Relaxed structures: R-3m Bi(0001) on Fm-3m Rh2P(111)

3 cells of Bi(0001) on 4 of Rh2P(111), with [1-100] along [10-1]; the film is strained by −0.8% and −0.8% in the plane and +1.3% along its normal. The learned potential PET-MAD placed the film on the substrate, for up to three pairs of terminations. DFT then relaxed up to 6 Å on each side of the interface, with the rest of the substrate held and the rest of the film rigid, and the same atoms of each slab alone.

The interface (Bi18P16Rh32), relaxed in r2SCAN+rVV10:
66
Lattice="7.7754 0 0 -3.8877 6.7336 0 0 0 38.4" pbc="T T F"
Rh 0.003 2.241 7.67
Rh 3.891 2.241 7.67
Rh -1.941 5.608 7.67
Rh 1.947 5.608 7.67
P -1.942 3.364 8.393
P 1.946 3.364 8.393
P -3.886 6.731 8.393
P 0.002 6.731 8.393
Rh 1.946 1.121 9.207
Rh 5.834 1.121 9.207
Rh 0.002 4.487 9.207
Rh 3.89 4.487 9.207
Rh 0.001 0 10.771
Rh 3.888 0 10.771
Rh -1.943 3.366 10.771
Rh 1.945 3.366 10.771
P 1.943 1.124 11.562
P 5.831 1.124 11.562
P -0.001 4.49 11.562
P 3.887 4.49 11.562
Rh 0 2.244 12.346
Rh 3.888 2.244 12.346
Rh -1.944 5.611 12.346
Rh 1.944 5.611 12.346
Rh 1.946 1.112 13.934
Rh 5.829 1.122 13.928
Rh -0.012 4.494 13.931
Rh 3.895 4.494 13.93
P -0.006 2.243 14.72
P 3.893 2.245 14.718
P -1.949 5.609 14.732
P 1.943 5.611 14.716
Rh 1.943 3.366 15.476
Rh 5.829 3.362 15.529
Rh 0.008 6.729 15.532
Rh 3.878 6.731 15.522
Rh 0.014 2.255 17.089
Rh 3.862 2.27 17.1
Rh -1.964 5.6 17.113
Rh 1.961 5.564 17.113
P 1.949 3.385 17.835
P 3.888 0 17.871
P 5.815 3.357 17.913
P 3.883 6.723 17.884
Rh 5.828 1.099 18.584
Rh 1.938 1.133 18.668
Rh -0.032 4.477 18.691
Rh 3.927 4.445 18.829
Bi -2.307 5.963 20.622
Bi 0.958 2.903 20.795
Bi 5.18 0.877 21.158
Bi 3.744 3.555 21.716
Bi -0.071 5.284 22.611
Bi -0.084 0.796 22.802
Bi 2.603 0.743 24.963
Bi -1.303 2.999 24.968
Bi 2.57 5.225 24.956
Bi 5.166 0.758 26.611
Bi 1.278 3.003 26.611
Bi -2.61 5.247 26.611
Bi -0.02 0.756 29.178
Bi 3.868 3.001 29.178
Bi -0.02 5.245 29.178
Bi 2.573 0.755 30.797
Bi -1.315 2.999 30.797
Bi 2.573 5.244 30.797

The strained slab of R-3m Bi(0001) alone (Bi18), relaxed in r2SCAN+rVV10:
18
Lattice="7.7754 0 0 -3.8877 6.7336 0 0 0 23.04" pbc="T T F"
Bi 5.208 0.722 6.547
Bi 1.32 2.967 6.548
Bi -2.568 5.211 6.548
Bi 0.023 0.721 8.175
Bi 3.911 2.965 8.175
Bi 0.023 5.21 8.176
Bi 2.62 0.726 10.695
Bi -1.267 2.97 10.695
Bi 2.62 5.215 10.695
Bi 5.211 0.724 12.312
Bi 1.323 2.968 12.312
Bi -2.564 5.213 12.312
Bi 0.025 0.722 14.879
Bi 3.913 2.966 14.879
Bi 0.025 5.211 14.879
Bi 2.618 0.72 16.498
Bi -1.27 2.965 16.498
Bi 2.618 5.209 16.498
